Relaxed point defects in MnTi2O6 (Pbcn)

Each is one defect in a periodic cell, named by the atoms that it adds and removes. Nearby atoms may have rearranged, and its site needn't be the most stable one. Unless it was free, the lattice is the bulk crystal's, which may come from another functional.

One O vacancy (Mn16O95Ti32, net moment 50 μB), relaxed in r2SCAN:
143
Lattice="0 10.8505 0 0 -16.2758 -9.7542 -13.3671 0 0" pbc="T T T"
O -10.134 -14.185 -9.417
O -5.675 -14.178 -9.381
O -9.899 -11.465 -9.421
O -10.128 -8.766 -9.412
O -5.689 -8.75 -9.378
O -9.899 -6.058 -9.419
O -0.986 -6.034 -9.353
O -1.145 -14.24 -9.29
O -5.526 -11.536 -9.309
O -0.978 -11.489 -9.332
O -1.169 -8.821 -9.291
O -5.525 -6.085 -9.296
Ti -11.193 -12.607 -8.724
Ti -8.871 -9.917 -8.646
Ti -11.165 -7.217 -8.637
Ti -8.862 -4.524 -8.647
Mn -6.667 -12.786 -8.543
Mn -13.363 -10.058 -8.522
Mn -6.673 -7.343 -8.535
Ti -2.211 -7.26 -8.456
Mn -13.34 -4.629 -8.519
Ti -2.2 -12.667 -8.42
Ti -4.516 -9.971 -8.441
Ti -4.476 -4.529 -8.433
O -7.814 -11.508 -7.775
O -12.207 -8.798 -7.755
O -7.835 -6.088 -7.774
O -12.172 -3.365 -7.764
O -12.343 -11.461 -7.688
O -3.463 -11.503 -7.653
O -3.282 -8.804 -7.669
O -7.672 -8.74 -7.695
O -3.449 -6.058 -7.651
O -12.321 -6.023 -7.696
O -3.21 -3.361 -7.655
O -7.67 -3.331 -7.704
O -9.882 -10.183 -6.972
O -10.127 -7.492 -6.972
O -9.886 -4.769 -6.977
O -10.059 -2.005 -7.031
O -0.992 -10.26 -6.928
O -5.544 -10.188 -6.854
O -1.246 -7.581 -6.92
O -5.675 -7.519 -6.938
O -5.518 -4.756 -6.857
O -0.904 -4.77 -6.874
O -5.677 -2.108 -6.941
O -1.147 -2.045 -6.853
Ti -10.967 -3.346 -6.32
Ti -11.158 -9.018 -6.184
Ti -8.881 -6.307 -6.197
Ti -8.747 -0.765 -6.16
Mn -6.659 -8.898 -6.101
Mn -0.007 -6.294 -6.129
Mn -6.674 -3.5 -6.101
Mn -13.356 -0.794 -6.092
Ti -2.2 -9.035 -6.039
Ti -4.466 -6.316 -5.994
Ti -2.169 -3.612 -5.992
Ti -4.486 -0.899 -5.979
O -12.157 -7.459 -5.306
O -7.675 -7.511 -5.263
O -7.841 -4.751 -5.326
O -12.196 -2.089 -5.344
O -7.674 -2.098 -5.263
O -12.352 0.605 -5.255
O -7.816 0.679 -5.317
O -3.218 -7.494 -5.215
O -3.441 -4.787 -5.218
O -3.224 -2.07 -5.219
O -3.474 0.635 -5.219
O -10.184 -3.396 -4.554
O -9.944 -6.048 -4.541
O -0.942 -6.009 -4.497
O -5.677 -3.323 -4.5
O -9.896 -0.649 -4.533
O -0.988 -0.608 -4.497
O -10.116 2.069 -4.519
O -5.673 2.118 -4.503
O -5.521 -6.086 -4.424
O -1.151 -3.34 -4.429
O -5.53 -0.669 -4.414
O -1.15 2.05 -4.434
Ti -8.874 -4.528 -3.753
Mn -6.674 -1.927 -3.658
Ti -11.16 -1.795 -3.728
Mn -13.365 0.793 -3.662
Ti -8.9 0.92 -3.71
Mn -6.672 3.505 -3.669
Ti -11.181 3.629 -3.709
Mn -0.044 -4.59 -3.58
Ti -4.481 -4.526 -3.561
Ti -2.191 -1.809 -3.559
Ti -4.459 0.919 -3.559
Ti -2.147 3.632 -3.587
O -12.187 -3.345 -2.874
O -7.833 -0.669 -2.89
O -12.198 2.046 -2.889
O -7.846 4.763 -2.909
O -3.223 -3.351 -2.793
O -7.681 -3.328 -2.823
O -12.363 -0.609 -2.816
O -3.454 -0.631 -2.783
O -7.675 2.106 -2.824
O -3.21 2.076 -2.784
O -12.366 4.837 -2.8
O -3.445 4.778 -2.792
O -10.121 -2.079 -2.104
O -5.681 -2.106 -2.061
O -9.907 0.626 -2.095
O -0.994 0.607 -2.058
O -10.124 3.342 -2.08
O -5.678 3.323 -2.067
O -9.905 6.064 -2.093
O -1.16 -2.047 -1.973
O -5.522 0.671 -1.986
O -1.147 3.367 -1.982
O -5.523 6.088 -1.99
O -1.092 5.981 -1.897
Ti -8.843 -0.923 -1.313
Ti -11.165 1.787 -1.31
Ti -8.851 4.522 -1.325
Ti -11.177 7.228 -1.319
Mn -0.005 -0.792 -1.21
Mn -6.668 1.924 -1.228
Mn -0.028 4.636 -1.197
Mn -6.671 7.342 -1.226
Ti -4.489 -0.895 -1.125
Ti -2.182 1.811 -1.116
Ti -4.465 4.515 -1.131
Ti -2.218 7.227 -1.112
O -7.833 0.663 -0.469
O -12.211 3.362 -0.474
O -7.829 6.089 -0.462
O -12.204 8.804 -0.451
O -12.36 0.609 -0.377
O -7.676 3.322 -0.385
O -12.359 6.025 -0.361
O -7.675 8.742 -0.378
O -3.45 0.64 -0.342
O -3.213 3.348 -0.343
O -3.483 6.051 -0.337
O -3.259 8.778 -0.346
